Relaxed crystal structures

IrC3O3Cl (Pma2), relaxed in rev-vdW-DF2:
{"group": "Pma2", "cell": {"a": 5.801, "b": 7.301, "c": 6.593}, "sites": [["Ir", "2c", 0.25, -0.0018, 0], ["Cl", "2c", 0.25, 0.1562, 0.3194], ["C", "2c", 0.25, 0.87, 0.754], ["O", "2c", 0.25, 0.7801, 0.6107], ["C", "2c", 0.25, 0.2404, 0.882], ["O", "2c", 0.25, 0.3872, 0.8194], ["C", "2c", 0.25, 0.7638, 0.1397], ["O", "2c", 0.25, 0.6209, 0.2105]]}

PtC2O2Cl2 (Pma2), relaxed in rev-vdW-DF2:
{"group": "Pma2", "cell": {"a": 6.954, "b": 7.288, "c": 6.494}, "sites": [["Pt", "2c", 0.25, -0.0012, 0], ["Cl", "2c", 0.25, 0.142, 0.3182], ["Cl", "2c", 0.25, 0.7102, 0.1472], ["C", "2c", 0.25, 0.8564, 0.7563], ["O", "2c", 0.25, 0.756, 0.6215], ["C", "2c", 0.25, 0.2345, 0.8787], ["O", "2c", 0.25, 0.3751, 0.8012]]}

BiC2H2TeCl (P3), relaxed in rev-vdW-DF2:
{"group": "P3", "cell": {"a": 4.354, "c": 23.702}, "sites": [["C", "3d", 0.3332, -0.0002, 0.0099], ["H", "3d", 0.3324, -0.0011, 0.0571], ["C", "3d", 0.6668, 0.0002, 0.9904], ["H", "3d", 0.6669, 0.0006, 0.9434], ["Te", "1c", "2/3", "1/3", 0.1758], ["Bi", "1a", 0, 0, 0.2489], ["Cl", "1b", "1/3", "2/3", 0.3168], ["Te", "1c", "2/3", "1/3", 0.4358], ["Bi", "1a", 0, 0, 0.5088], ["Cl", "1b", "1/3", "2/3", 0.577], ["Te", "1c", "2/3", "1/3", 0.6956], ["Bi", "1a", 0, 0, 0.7687], ["Cl", "1b", "1/3", "2/3", 0.8368]]}

BiSbC3H6Te2Cl2 (Pm), relaxed in rev-vdW-DF2:
{"group": "Pm", "cell": {"a": 7.562, "b": 4.17, "c": 17.509, "beta": 94.18}, "sites": [["C", "1a", 0.1709, 0, 0.0252], ["C", "1a", 0.5038, 0, 0.0264], ["C", "1a", 0.8384, 0, 0.0264], ["C", "1a", 0.9955, 0, 0.9775], ["C", "1a", 0.3301, 0, 0.9774], ["C", "1a", 0.6631, 0, 0.9787], ["H", "2c", 0.1774, 0.2121, 0.0634], ["H", "2c", 0.5092, 0.2123, 0.0647], ["H", "2c", 0.8458, 0.2123, 0.0647], ["H", "2c", 0.988, 0.2122, 0.9392], ["H", "2c", 0.3247, 0.2123, 0.9392], ["H", "2c", 0.6566, 0.212, 0.9404], ["Cl", "1a", 0.711, 0, 0.2227], ["Cl", "1b", 0.2115, 0.5, 0.2209], ["Bi", "1a", 0.0544, 0, 0.3138], ["Bi", "1b", 0.5539, 0.5, 0.3148], ["Te", "1a", 0.3992, 0, 0.417], ["Te", "1b", 0.9006, 0.5, 0.4164], ["Te", "1a", 0.7492, 0, 0.5964], ["Te", "1b", 0.2491, 0.5, 0.5968], ["Sb", "1a", 0.4368, 0, 0.6955], ["Sb", "1b", 0.9368, 0.5, 0.6944], ["Cl", "1a", 0.1255, 0, 0.7819], ["Cl", "1b", 0.6223, 0.5, 0.7839]]}

Bi2Sb2C3H6Te5Cl2 (P1), relaxed in rev-vdW-DF2:
{"group": "P1", "cell": {"a": 7.56, "b": 4.256, "c": 28.024, "alpha": 89.3, "beta": 93.27, "gamma": 89.99}, "sites": [["C", "1a", 0.1691, 0.0257, 0.0145], ["C", "1a", 0.5019, 0.0392, 0.0135], ["C", "1a", 0.8349, 0.0251, 0.0145], ["C", "1a", 0.996, 0.9727, 0.9858], ["C", "1a", 0.3287, 0.9869, 0.9848], ["C", "1a", 0.6628, 0.9872, 0.9847], ["H", "1a", 0.1699, 0.2645, 0.03], ["H", "1a", 0.5049, 0.2806, 0.028], ["H", "1a", 0.8407, 0.2636, 0.0301], ["H", "1a", 0.1795, 0.8601, 0.0454], ["H", "1a", 0.5087, 0.8792, 0.0451], ["H", "1a", 0.8374, 0.8588, 0.0453], ["H", "1a", 0.9931, 0.7309, 0.9714], ["H", "1a", 0.3277, 0.7483, 0.9692], ["H", "1a", 0.6571, 0.7489, 0.9691], ["H", "1a", 0.9893, 0.132, 0.9541], ["H", "1a", 0.3183, 0.1529, 0.9539], ["H", "1a", 0.6602, 0.1538, 0.9539], ["Te", "1a", 0.0227, 0.0388, 0.149], ["Te", "1a", 0.5227, 0.5349, 0.1479], ["Sb", "1a", 0.3673, 0.0309, 0.2087], ["Sb", "1a", 0.8673, 0.5327, 0.2098], ["Te", "1a", 0.7109, 0.0271, 0.2806], ["Te", "1a", 0.2112, 0.5257, 0.2802], ["Sb", "1a", 0.0556, 0.0205, 0.3512], ["Sb", "1a", 0.5562, 0.5207, 0.3517], ["Te", "1a", 0.3993, 0.0161, 0.4128], ["Te", "1a", 0.8998, 0.5158, 0.4127], ["Te", "1a", 0.7496, 0.0093, 0.5169], ["Te", "1a", 0.2497, 0.5092, 0.5169], ["Bi", "1a", 0.0937, 0.0043, 0.5802], ["Bi", "1a", 0.5937, 0.5043, 0.5803], ["Cl", "1a", 0.4356, -0.0003, 0.637], ["Cl", "1a", 0.9359, 0.4993, 0.6369], ["Cl", "1a", 0.7832, -0.0098, 0.7307], ["Cl", "1a", 0.2823, 0.4923, 0.731], ["Bi", "1a", 0.1239, -0.0121, 0.7878], ["Bi", "1a", 0.6244, 0.4857, 0.7872], ["Te", "1a", 0.4689, -0.02, 0.8501], ["Te", "1a", 0.9681, 0.4833, 0.851]]}

Bi5Sb3C6H12Te10Cl4 (P1), relaxed in rev-vdW-DF2:
{"group": "P1", "cell": {"a": 7.571, "b": 4.27, "c": 28.064, "alpha": 89.12, "beta": 93.27, "gamma": 89.99}, "sites": [["C", "1a", 0.1691, 0.0257, 0.0145], ["C", "1a", 0.5018, 0.0407, 0.0134], ["C", "1a", 0.8349, 0.0256, 0.0144], ["C", "1a", 0.996, 0.9748, 0.9858], ["C", "1a", 0.3286, 0.9896, 0.9847], ["C", "1a", 0.6628, 0.99, 0.9847], ["H", "1a", 0.1698, 0.2626, 0.0303], ["H", "1a", 0.5049, 0.2808, 0.028], ["H", "1a", 0.8408, 0.2622, 0.0303], ["H", "1a", 0.1797, 0.8583, 0.0451], ["H", "1a", 0.5087, 0.88, 0.0449], ["H", "1a", 0.8371, 0.8579, 0.045], ["H", "1a", 0.993, 0.7347, 0.9712], ["H", "1a", 0.3279, 0.7527, 0.969], ["H", "1a", 0.6568, 0.7533, 0.9689], ["H", "1a", 0.9894, 0.1356, 0.9543], ["H", "1a", 0.3179, 0.1569, 0.9541], ["H", "1a", 0.6604, 0.1577, 0.9541], ["Te", "1a", 0.0232, 0.0461, 0.1481], ["Te", "1a", 0.5195, 0.5419, 0.1478], ["Sb", "1a", 0.3669, 0.0367, 0.2095], ["Sb", "1a", 0.8651, 0.5388, 0.2074], ["Te", "1a", 0.7132, 0.0316, 0.2789], ["Te", "1a", 0.207, 0.5301, 0.2796], ["Sb", "1a", 0.0576, 0.0232, 0.3527], ["Bi", "1a", 0.5545, 0.5237, 0.3514], ["Te", "1a", 0.3921, 0.0175, 0.4148], ["Te", "1a", 0.9067, 0.5173, 0.4139], ["Te", "1a", 0.7496, 0.0083, 0.5183], ["Te", "1a", 0.2492, 0.5081, 0.5189], ["Bi", "1a", 0.0936, 0.0019, 0.5819], ["Bi", "1a", 0.5937, 0.5019, 0.5815], ["Cl", "1a", 0.4364, 0.9966, 0.638], ["Cl", "1a", 0.9352, 0.4962, 0.6382], ["Cl", "1a", 0.7833, 0.9867, 0.7315], ["Cl", "1a", 0.2825, 0.4892, 0.7317], ["Bi", "1a", 0.1243, 0.9837, 0.7883], ["Bi", "1a", 0.6248, 0.4815, 0.7876], ["Te", "1a", 0.4694, 0.9744, 0.8503], ["Te", "1a", 0.9686, 0.478, 0.8512]]}

Bi2Sb2C3H6Te5Cl2 (P1), relaxed in r2SCAN:
{"group": "P1", "cell": {"a": 7.547, "b": 4.277, "c": 29.313, "alpha": 89.21, "beta": 93.02, "gamma": 89.99}, "sites": [["C", "1a", 0.1691, 0.0257, 0.0141], ["C", "1a", 0.5022, 0.0331, 0.0136], ["C", "1a", 0.8355, 0.0255, 0.0141], ["C", "1a", 0.9968, 0.9647, 0.987], ["C", "1a", 0.3299, 0.9721, 0.9866], ["C", "1a", 0.6635, 0.9723, 0.9865], ["H", "1a", 0.1702, 0.267, 0.0265], ["H", "1a", 0.5046, 0.2757, 0.0255], ["H", "1a", 0.8395, 0.2667, 0.0265], ["H", "1a", 0.1773, 0.875, 0.0448], ["H", "1a", 0.5086, 0.8856, 0.0446], ["H", "1a", 0.8399, 0.8745, 0.0447], ["H", "1a", 0.9945, 0.7219, 0.9753], ["H", "1a", 0.3288, 0.7308, 0.9742], ["H", "1a", 0.6595, 0.731, 0.9741], ["H", "1a", 0.9904, 0.1119, 0.956], ["H", "1a", 0.3217, 0.1228, 0.9559], ["H", "1a", 0.6591, 0.1232, 0.9559], ["Te", "1a", 0.0256, 0.0325, 0.1522], ["Te", "1a", 0.5254, 0.5302, 0.1516], ["Sb", "1a", 0.3693, 0.0253, 0.2089], ["Sb", "1a", 0.87, 0.5261, 0.2099], ["Te", "1a", 0.7136, 0.0199, 0.2774], ["Te", "1a", 0.2133, 0.5193, 0.2772], ["Sb", "1a", 0.0579, 0.0131, 0.3449], ["Sb", "1a", 0.5588, 0.513, 0.3455], ["Te", "1a", 0.4015, 0.0079, 0.4029], ["Te", "1a", 0.9014, 0.5077, 0.4029], ["Te", "1a", 0.752, -0.0019, 0.5195], ["Te", "1a", 0.252, 0.4981, 0.5195], ["Bi", "1a", 0.0958, -0.0075, 0.5791], ["Bi", "1a", 0.5958, 0.4925, 0.5791], ["Cl", "1a", 0.4374, 0.9876, 0.6331], ["Cl", "1a", 0.9375, 0.4875, 0.6331], ["Cl", "1a", 0.7845, 0.979, 0.7344], ["Cl", "1a", 0.2842, 0.4802, 0.7346], ["Bi", "1a", 0.1257, 0.9754, 0.7887], ["Bi", "1a", 0.6259, 0.4741, 0.7884], ["Te", "1a", 0.4699, 0.9681, 0.8478], ["Te", "1a", 0.9695, 0.47, 0.8482]]}

Bi2Sb2C3H6Te5Cl2 (P-1), relaxed in rev-vdW-DF2:
{"group": "P-1", "cell": {"a": 7.569, "b": 4.267, "c": 27.615, "alpha": 89.78, "beta": 93.24, "gamma": 89.98}, "sites": [["C", "2i", 0.086, 0.0166, 0.0152], ["C", "2i", 0.4203, 0.0165, 0.0152], ["C", "2i", 0.7529, 0.0311, 0.0142], ["H", "2i", 0.0919, 0.2519, 0.0322], ["H", "2i", 0.4213, 0.2516, 0.0323], ["H", "2i", 0.7562, 0.2697, 0.0299], ["H", "2i", 0.0882, 0.8459, 0.0456], ["H", "2i", 0.4306, 0.8454, 0.0456], ["H", "2i", 0.7594, 0.8667, 0.0454], ["Cl", "2i", 0.2753, 0.0101, 0.1399], ["Cl", "2i", 0.7753, 0.5058, 0.1382], ["Bi", "2i", 0.6181, 0.0058, 0.1961], ["Bi", "2i", 0.1172, 0.5065, 0.1969], ["Te", "2i", 0.9608, 0.0054, 0.2609], ["Te", "2i", 0.4623, 0.5041, 0.2604], ["Te", "2i", 0.3115, 0.003, 0.366], ["Te", "2i", 0.8114, 0.5032, 0.3661], ["Sb", "2i", 0.6554, 0.0016, 0.428], ["Sb", "2i", 0.1554, 0.5015, 0.428], ["Te", "1b", 0, 0, 0.5], ["Te", "1h", 0.5, 0.5, 0.5]]}
